Relaxed surfaces of Cs4TlBi3 (Pmm2)

Miller indices refer to the conventional cell with roughly a = 4.8 Å, b = 6.0 Å, c = 14.1 Å. A slab's termination, or an adsorbate's site, needn't be the most stable one. Unless it was free, the lattice is the bulk crystal's, which may come from another functional.

A (001) slab (3 Bi, 4 Cs and 1 Tl atoms), relaxed in r2SCAN with the first 4 atoms held:
8
Lattice="4.9027 0 0 0 6.0254 0 0 0 27.3314" pbc="T T F"
Bi 0 3.013 10.921
Cs 2.451 0 11.995
Cs 0 3.013 14.977
Bi 2.451 0 16.223
Cs 0 0 8.192
Bi 2.451 3.013 9.085
Tl 0 0 18.128
Cs 2.451 3.013 19.064

A (111) slab (9 Bi, 12 Cs and 3 Tl atoms), relaxed in r2SCAN with the first 8 atoms held:
24
Lattice="7.768 0 0 3.0943 14.6815 0 0 0 25.0996" pbc="T T F"
Bi 7.011 1.16 11.863
Tl 4.674 8.59 11.887
Cs 3.127 2.197 12.141
Cs 8.558 9.592 12.156
Cs 7.011 5.077 12.914
Cs 4.674 12.711 12.992
Bi 3.127 6.281 13.237
Bi 8.558 13.598 13.23
Cs 6.319 3.065 8.2
Bi 2.307 2 8.313
Tl 7.955 9.177 8.4
Cs 4.085 10.648 8.365
Cs 7.798 13.713 9.223
Cs 2.439 5.784 9.328
Bi 6.171 7.194 9.355
Bi 3.86 14.517 9.562
Tl 9.166 7.696 15.532
Bi 3.954 0.178 15.554
Cs 7.819 1.269 16.023
Cs 5.324 8.574 16.187
Bi 7.794 5.377 16.646
Cs 3.843 4.243 16.653
Bi 5.538 12.653 16.709
Cs 9.318 11.743 16.907

A (011) slab (9 Bi, 12 Cs and 3 Tl atoms), relaxed in r2SCAN with the first 8 atoms held:
24
Lattice="4.9027 0 0 0 15.4075 0 0 0 31.5288" pbc="T T F"
Cs 2.451 14.263 13.736
Cs 2.451 6.507 13.758
Bi 2.451 2.69 15.379
Bi 2.451 10.371 15.389
Bi 0 1.022 16.088
Tl 0 8.64 16.125
Cs 0 12.696 17.675
Cs 0 4.713 17.793
Cs 2.451 11.818 8.323
Cs 2.451 4.189 8.674
Bi 2.451 0.195 9.582
Bi 2.451 8.105 9.949
Tl 0 6.367 10.488
Bi 0 14.017 10.547
Cs 0 2.22 12.211
Cs 0 10.362 12.21
Cs 2.451 8.83 19.239
Cs 2.451 1.348 19.284
Bi 2.451 5.081 20.885
Bi 2.451 12.684 20.99
Tl 0 10.86 21.494
Bi 0 3.467 21.838
Cs 0 14.954 22.803
Cs 0 7.044 23.23

A (133) slab (21 Bi, 28 Cs and 7 Tl atoms), relaxed in r2SCAN with the first 24 atoms held:
56
Lattice="15.4075 0 0 2.3564 15.7189 0 0 0 29.6899" pbc="T T F"
Cs 5.068 2.673 12.741
Cs 13.051 2.631 12.852
Bi 1.335 7.82 12.986
Tl 9.124 7.807 13.02
Bi 7.393 10.36 13.197
Bi 15.074 10.364 13.188
Cs 3.501 15.531 13.379
Cs 11.257 15.523 13.4
Cs 5.068 7.26 14.47
Cs 13.051 7.219 14.581
Tl 9.124 12.395 14.75
Bi 16.742 12.407 14.716
Bi 7.393 14.948 14.926
Bi 15.074 14.951 14.917
Cs 1.145 4.4 15.109
Cs 8.901 4.392 15.129
Cs 5.068 11.848 16.2
Cs 13.051 11.806 16.311
Bi 14.386 1.276 16.445
Tl 6.768 1.263 16.479
Bi 12.718 3.82 16.647
Bi 5.037 3.816 16.656
Cs 16.552 8.987 16.838
Cs 8.901 8.98 16.859
Cs 3.45 1.484 8.238
Cs 11.248 1.429 8.383
Bi 3.601 14.459 9.634
Bi 7.401 1.132 9.687
Bi 15.059 1.22 9.651
Tl 11.043 14.303 9.733
Cs 3.525 6.321 10.03
Cs 11.316 6.381 10.238
Tl 9.143 3.445 10.956
Cs 15.445 13.636 11.04
Bi 1.31 3.238 11.226
Cs 7.175 13.731 11.161
Bi 15.146 5.848 11.265
Bi 7.342 5.759 11.525
Cs 3.495 10.953 11.64
Cs 11.251 10.842 11.984
Cs 2.793 0.639 17.849
Cs 10.759 0.616 18.132
Tl 6.895 5.866 18.07
Bi 14.364 5.813 18.308
Bi 5.073 8.283 18.438
Bi 12.739 8.39 18.381
Cs 16.613 13.654 18.715
Cs 8.936 13.797 18.755
Cs 2.849 5.335 19.405
Tl 6.812 10.607 19.637
Cs 10.771 5.28 19.737
Bi 14.377 10.383 20.002
Bi 12.817 12.865 19.972
Bi 5.182 13.025 19.955
Cs 2.983 10.189 21.16
Cs 10.622 10.15 21.409

A (223) slab (18 Bi, 24 Cs and 6 Tl atoms), relaxed in r2SCAN with the first 19 atoms held:
48
Lattice="7.768 0 0 1.5149 30.5696 0 0 0 27.1791" pbc="T T F"
Bi 7.011 0.404 11.718
Bi 1.547 21.318 11.933
Cs 3.127 1.401 12.119
Cs 3.094 27.731 12.463
Tl 4.674 7.778 12.635
Bi 6.978 28.583 12.806
Cs 0.79 8.741 13.022
Cs 7.011 4.167 13.232
Bi 2.337 14.979 13.482
Bi 3.127 5.323 13.697
Cs 6.221 15.976 13.883
Cs 4.674 11.736 14.227
Tl 7.768 22.353 14.399
Bi 0.79 12.588 14.57
Cs 3.884 23.316 14.786
Cs 2.337 18.743 14.996
Bi 5.431 29.555 15.246
Bi 6.221 19.899 15.461
Cs 1.547 30.551 15.647
Cs 6.299 2.814 8.349
Bi 2.275 1.744 8.354
Cs 6.17 29.246 8.799
Tl 7.976 8.819 9.214
Bi 2.269 29.986 9.272
Cs 4.1 10.275 9.379
Cs 2.445 5.363 9.762
Bi 6.19 6.747 9.951
Bi 5.406 16.262 10.071
Cs 1.658 17.334 10.118
Cs 7.801 13.196 10.601
Tl 3.364 23.279 10.938
Bi 3.862 13.955 11.035
Cs 7.224 24.811 11.396
Cs 5.584 19.88 11.541
Tl 1.385 6.418 16.148
Bi 3.976 27.156 16.089
Cs 7.762 26.444 16.315
Cs 3.837 2.85 16.841
Cs 5.313 7.2 16.906
Bi 7.792 3.971 16.96
Bi 7.021 13.516 17.031
Cs 3.098 14.498 17.633
Tl 4.195 20.811 17.766
Bi 5.529 11.168 17.894
Cs 1.539 10.257 17.981
Cs 6.765 17.283 18.584
Cs 8.188 21.411 18.712
Bi 2.952 18.394 18.826

A (112) slab (12 Bi, 16 Cs and 4 Tl atoms), relaxed in r2SCAN with the first 13 atoms held:
32
Lattice="7.768 0 0 -1.5794 16.0914 0 0 0 28.94" pbc="T T F"
Cs 0 12.496 11.926
Cs 3.127 0.656 12.049
Bi 3.884 13.305 12.36
Tl 4.674 6.939 13.261
Cs 7.011 3.284 13.458
Cs 0.79 7.853 13.751
Bi 3.127 4.383 14.047
Bi 2.337 14.004 14.893
Cs 4.674 10.699 15.277
Cs 6.221 14.95 15.4
Bi 0.79 11.508 15.711
Tl 1.579 5.141 16.612
Cs 3.916 1.487 16.81
Bi 2.191 1.414 8.374
Cs 6.245 2.46 8.417
Cs 3.004 14.419 8.474
Bi -0.9 15.065 8.975
Tl 0.306 8.303 10.015
Cs 2.467 4.837 10.138
Cs 4.183 9.715 10.39
Bi 6.218 6.192 10.563
Bi 5.39 15.828 11.525
Bi 0.132 2.579 17.327
Cs 5.51 6.063 17.294
Bi -0.694 12.222 18.277
Cs 1.621 8.955 18.846
Bi 5.614 9.758 18.848
Cs 3.162 13.099 18.914
Tl 5.958 3.09 19.78
Cs -0.948 15.729 20.284
Bi 4.538 0.702 20.602
Cs 2.099 3.808 20.693

A (221) slab (18 Bi, 24 Cs and 6 Tl atoms), relaxed in r2SCAN with the first 19 atoms held:
48
Lattice="7.768 0 0 3.0943 28.6148 0 0 0 27.4465" pbc="T T F"
Cs 4.674 13.549 11.596
Bi 8.558 14.459 11.718
Bi 7.011 1.948 11.959
Cs 3.127 3.012 12.102
Cs 7.011 5.968 12.498
Bi 3.127 7.203 12.664
Tl 4.674 23.375 12.914
Cs 8.558 24.403 13.052
Cs 4.674 27.604 13.481
Bi 8.558 28.514 13.603
Bi 7.011 16.003 13.844
Cs 3.127 17.067 13.986
Cs 7.011 20.023 14.383
Bi 3.127 21.258 14.548
Tl 1.579 8.815 14.798
Cs 5.463 9.843 14.936
Cs 1.579 13.043 15.365
Bi 5.463 13.953 15.487
Bi 3.916 1.443 15.728
Cs 6.279 3.639 8.183
Bi 2.266 2.448 8.362
Cs 2.389 6.509 8.773
Bi 6.218 7.659 9.124
Cs 4.072 24.997 9.165
Tl 7.923 23.551 9.364
Cs 7.814 28.2 9.535
Bi 0.782 0.402 9.824
Cs 6.286 17.427 9.94
Bi 2.291 16.465 10.236
Cs 8.776 10.374 10.619
Bi 6.167 21.688 10.582
Cs 2.422 20.32 10.723
Tl 4.95 9.34 11.126
Cs 7.784 2.423 16.068
Cs 3.824 5.34 16.146
Bi 7.843 6.548 16.532
Tl 9.156 22.943 16.641
Cs 5.314 23.902 17.169
Bi 5.52 27.999 17.18
Cs 9.282 27.105 17.469
Bi 3.954 15.513 17.623
Cs 7.845 16.661 17.893
Bi 7.791 20.792 18.056
Cs 3.846 19.674 18.192
Tl 6.33 8.167 18.304
Cs 2.369 9.528 18.759
Bi 2.456 13.441 19.081
Cs 6.25 12.854 19.467

A (221) slab (18 Bi, 24 Cs and 6 Tl atoms), relaxed in r2SCAN with the first 18 atoms held:
48
Lattice="7.768 0 0 3.0943 28.6148 0 0 0 27.4375" pbc="T T F"
Bi 6.221 21.763 11.709
Tl 4.674 9.32 11.959
Cs 8.558 10.348 12.097
Cs 4.674 13.549 12.526
Bi 8.558 14.459 12.648
Bi 7.011 1.948 12.889
Cs 3.127 3.012 13.032
Cs 7.011 5.968 13.428
Bi 3.127 7.203 13.594
Tl 4.674 23.375 13.844
Cs 8.558 24.403 13.982
Cs 4.674 27.604 14.411
Bi 8.558 28.514 14.533
Bi 7.011 16.003 14.774
Cs 3.127 17.067 14.916
Cs 7.011 20.023 15.313
Bi 3.127 21.258 15.478
Tl 1.579 8.815 15.728
Cs 3.812 10.97 8.331
Tl 7.578 9.577 8.474
Cs 7.802 14.291 8.522
Cs 6.283 3.334 9.01
Bi 3.832 14.826 9.011
Bi 2.293 2.331 9.261
Bi 6.09 7.501 9.704
Cs 2.336 6.211 9.785
Cs 4.123 24.996 10.113
Tl 7.99 23.512 10.31
Cs 7.788 28.113 10.548
Bi 0.755 0.341 10.774
Bi 2.315 16.47 10.938
Cs 6.207 17.535 10.976
Cs 2.491 20.334 11.673
Cs 5.419 9.756 16.342
Bi 5.501 13.969 16.436
Cs 1.589 12.983 16.527
Bi 3.963 1.436 16.683
Cs 7.835 2.555 17.003
Bi 7.856 6.691 17.081
Cs 3.892 5.535 17.264
Tl 9.218 22.965 17.578
Cs 5.351 23.893 18.097
Bi 5.555 28.001 18.106
Bi 4.05 15.592 18.36
Cs 9.337 27.13 18.415
Cs 7.815 16.655 18.863
Bi 7.877 20.79 18.967
Cs 3.951 19.628 19.069

A (122) slab (15 Bi, 20 Cs and 5 Tl atoms), relaxed in r2SCAN with the first 16 atoms held:
40
Lattice="11.5088 0 0 -3.1546 15.0811 0 0 0 28.3593" pbc="T T F"
Bi 5.243 6.242 12.043
Bi 3.666 13.76 12.034
Cs 8.909 4.634 12.825
Cs 7.332 12.459 12.929
Cs 1.066 1.393 13.017
Cs -0.511 8.986 13.036
Tl 3.155 7.574 13.89
Bi 1.577 15.027 13.858
Bi -0.511 12.886 14.448
Bi 1.066 5.369 14.456
Cs 4.732 3.76 15.239
Cs 3.155 11.586 15.342
Cs 8.398 0.519 15.431
Cs 6.82 8.113 15.45
Tl -1.022 6.7 16.303
Bi -2.6 14.153 16.272
Cs 9.621 3.126 8.146
Cs 8.151 10.794 8.291
Bi 1.439 1.614 9.171
Tl 0.06 8.97 9.261
Bi 9.438 7.089 9.546
Bi 7.735 14.608 9.519
Cs 0.054 13.426 10.42
Cs 1.681 5.306 10.53
Cs 5.22 2.262 10.572
Cs 3.688 9.954 10.854
Tl 7.089 8.433 11.18
Bi 8.89 0.826 11.429
Bi 8.526 4.484 16.839
Bi 6.879 11.972 16.849
Cs 0.643 2.951 17.591
Cs -0.939 10.771 17.859
Cs 1.045 14.73 18.009
Cs 2.462 7.186 18.101
Tl 6.149 5.807 18.445
Bi 4.881 13.247 18.769
Bi 4.204 3.705 19.101
Bi 2.812 11.196 19.1
Cs 7.599 2.212 19.903
Cs 6.118 9.691 20.169

A (110) slab (9 Bi, 12 Cs and 3 Tl atoms), relaxed in r2SCAN with the first 8 atoms held:
24
Lattice="7.768 0 0 0 14.1805 0 0 0 25.8872" pbc="T T F"
Bi 7.011 2.73 11.993
Cs 3.127 3.804 11.993
Cs 7.011 6.787 11.993
Bi 3.127 8.033 11.993
Cs 1.579 0 13.894
Bi 5.463 0.918 13.894
Tl 1.579 9.913 13.894
Cs 5.463 10.951 13.894
Cs 6.246 3.889 8.017
Cs 2.372 6.836 8.216
Bi 2.242 2.764 8.384
Bi 6.206 8.01 8.43
Cs 1.005 10.887 9.569
Cs 4.715 14.136 9.882
Bi 0.782 0.928 10.092
Tl 4.941 9.949 10.183
Cs 3.832 6.605 15.663
Bi 3.938 2.678 15.859
Bi 0.08 7.865 15.902
Cs 0.057 3.714 15.973
Tl 6.327 9.698 17.442
Bi 2.427 0.785 17.548
Cs 2.361 11.066 17.719
Cs 6.21 0.206 17.976

A (012) slab (9 Bi, 12 Cs and 3 Tl atoms), relaxed in r2SCAN with the first 8 atoms held:
24
Lattice="4.9027 0 0 0 18.6094 0 0 0 29.7897" pbc="T T F"
Cs 2.451 1.003 12.781
Bi 2.451 5.154 13.208
Bi 0 3.772 14.382
Cs 0 7.804 14.909
Cs 2.451 12.216 15.114
Bi 2.451 16.39 15.52
Tl 0 14.957 16.737
Cs 0 0.681 17.008
Cs 2.451 15.579 8.31
Bi 2.451 0.902 8.559
Bi 0 18.273 9.917
Cs 0 3.61 10.277
Cs 2.451 8.598 10.921
Bi 2.451 12.611 10.985
Tl 0 11.145 12.055
Cs 0 15.392 12.524
Cs 2.451 5.046 17.33
Bi 2.451 9.134 17.734
Bi 0 7.817 19.074
Cs 0 11.551 19.587
Cs 2.451 16.307 19.616
Bi 2.451 1.918 20.066
Tl 0 0.233 20.895
Cs 0 4.503 21.336
